Relaxed structures: Im-3m Na(110) on P4/mmm MnPt(001)

4 cells of Na(110) on 3 of MnPt(001), with [001] along [110]; the film is strained by +1.3% and −4.5% in the plane and +2.4% along its normal. The learned potential PET-MAD placed the film on the substrate, for up to three pairs of terminations. DFT then relaxed up to 6 Å on each side of the interface, with the rest of the substrate held and the rest of the film rigid, and the same atoms of each slab alone.

The interface (Mn24Na16Pt24), relaxed in r2SCAN+rVV10:
64
Lattice="3.9959 0 0 0 11.9878 0 0 0 38.4" pbc="T T F"
Mn 0 0 7.122
Mn 1.998 1.998 7.122
Mn 0 3.996 7.122
Mn 1.998 5.994 7.122
Mn 0 7.992 7.122
Mn 1.998 9.99 7.122
Pt 1.998 0 8.947
Pt 0 1.998 8.947
Pt 1.998 3.996 8.947
Pt 0 5.994 8.947
Pt 1.998 7.992 8.947
Pt 0 9.99 8.947
Mn 0 0 10.771
Mn 1.998 1.998 10.771
Mn 0 3.996 10.771
Mn 1.998 5.994 10.771
Mn 0 7.992 10.771
Mn 1.998 9.99 10.771
Pt 1.998 0 12.595
Pt 0 1.998 12.595
Pt 1.998 3.996 12.595
Pt 0 5.994 12.595
Pt 1.998 7.992 12.595
Pt 0 9.99 12.595
Mn 0 0 14.42
Mn 1.998 1.998 14.42
Mn 0 3.996 14.42
Mn 1.998 5.994 14.42
Mn 0 7.992 14.42
Mn 1.998 9.99 14.42
Pt 1.999 0.001 16.229
Pt 0 1.998 16.23
Pt 1.997 3.995 16.229
Pt 3.995 5.995 16.229
Pt 1.998 7.992 16.23
Pt 0.001 9.989 16.229
Mn 1.998 1.998 18.084
Mn 3.993 4.012 18.094
Mn 1.994 5.978 18.094
Mn 0 7.992 18.084
Mn 2.001 10.006 18.094
Mn 0.004 11.972 18.094
Pt 2.004 0.002 19.843
Pt 0.001 1.998 19.763
Pt 1.992 3.995 19.843
Pt 3.99 5.996 19.843
Pt 1.997 7.992 19.763
Pt 0.006 9.989 19.843
Na 0.029 0.311 22.049
Na 3.971 3.698 22.043
Na 1.971 6.305 22.05
Na 2.024 9.692 22.043
Na 1.169 2.161 25.207
Na 0.844 8.155 25.209
Na 3.028 5.156 25.372
Na 2.981 11.15 25.372
Na 3.005 2.292 28.38
Na 1.007 5.29 28.38
Na 3.005 8.286 28.38
Na 1.007 11.283 28.38
Na 1.009 2.3 31.345
Na 3.007 5.297 31.345
Na 1.009 8.293 31.345
Na 3.007 11.29 31.345

The strained slab of Im-3m Na(110) alone (Na16), relaxed in r2SCAN+rVV10:
16
Lattice="3.9959 0 0 0 11.9878 0 0 0 22.4" pbc="T T F"
Na 3.02 2.535 6.742
Na 1.022 5.524 6.773
Na 3.027 8.529 6.755
Na 1.024 11.528 6.752
Na 1.008 2.409 9.708
Na 3.002 5.414 9.717
Na 1.014 8.396 9.702
Na 3.006 11.4 9.713
Na 3.013 2.303 12.693
Na 1.015 5.3 12.693
Na 3.013 8.296 12.693
Na 1.015 11.293 12.693
Na 1.017 2.31 15.658
Na 3.015 5.307 15.658
Na 1.017 8.304 15.658
Na 3.015 11.3 15.658

The interface (Mn24Na16Pt24), relaxed in r2SCAN+rVV10:
64
Lattice="3.9959 0 0 0 11.9878 0 0 0 38.4" pbc="T T F"
Pt 1.998 0 6.912
Pt 0 1.998 6.912
Pt 1.998 3.996 6.912
Pt 0 5.994 6.912
Pt 1.998 7.992 6.912
Pt 0 9.99 6.912
Mn 0 0 8.736
Mn 1.998 1.998 8.736
Mn 0 3.996 8.736
Mn 1.998 5.994 8.736
Mn 0 7.992 8.736
Mn 1.998 9.99 8.736
Pt 1.998 0 10.561
Pt 0 1.998 10.561
Pt 1.998 3.996 10.561
Pt 0 5.994 10.561
Pt 1.998 7.992 10.561
Pt 0 9.99 10.561
Mn 0 0 12.385
Mn 1.998 1.998 12.385
Mn 0 3.996 12.385
Mn 1.998 5.994 12.385
Mn 0 7.992 12.385
Mn 1.998 9.99 12.385
Pt 1.998 0 14.21
Pt 0 1.998 14.21
Pt 1.998 3.996 14.21
Pt 0 5.994 14.21
Pt 1.998 7.992 14.21
Pt 0 9.99 14.21
Mn 0.004 0 16.02
Mn 2.008 1.998 16.02
Mn 0.006 3.996 16.02
Mn 1.994 5.994 16.02
Mn 3.986 7.992 16.021
Mn 1.992 9.989 16.02
Pt 2.007 0 17.876
Pt 0.022 1.998 17.874
Pt 2.011 3.997 17.876
Pt 3.987 5.994 17.877
Pt 1.976 7.992 17.875
Pt 3.984 9.99 17.877
Mn 0.025 0.006 19.669
Mn 2.055 1.999 19.674
Mn 0.033 3.989 19.672
Mn 1.974 5.998 19.67
Mn 3.94 7.994 19.676
Mn 1.966 9.984 19.672
Na 0.648 1.925 22.384
Na 1.367 7.92 22.383
Na 2.96 4.907 22.462
Na 3.059 10.894 22.458
Na 2.934 1.96 25.527
Na 1.005 4.96 25.541
Na 3.095 7.956 25.524
Na 1.026 10.951 25.54
Na 1.024 1.938 28.611
Na 3.022 4.935 28.611
Na 1.024 7.932 28.611
Na 3.022 10.929 28.611
Na 3.024 1.945 31.576
Na 1.026 4.942 31.576
Na 3.024 7.939 31.576
Na 1.026 10.936 31.576
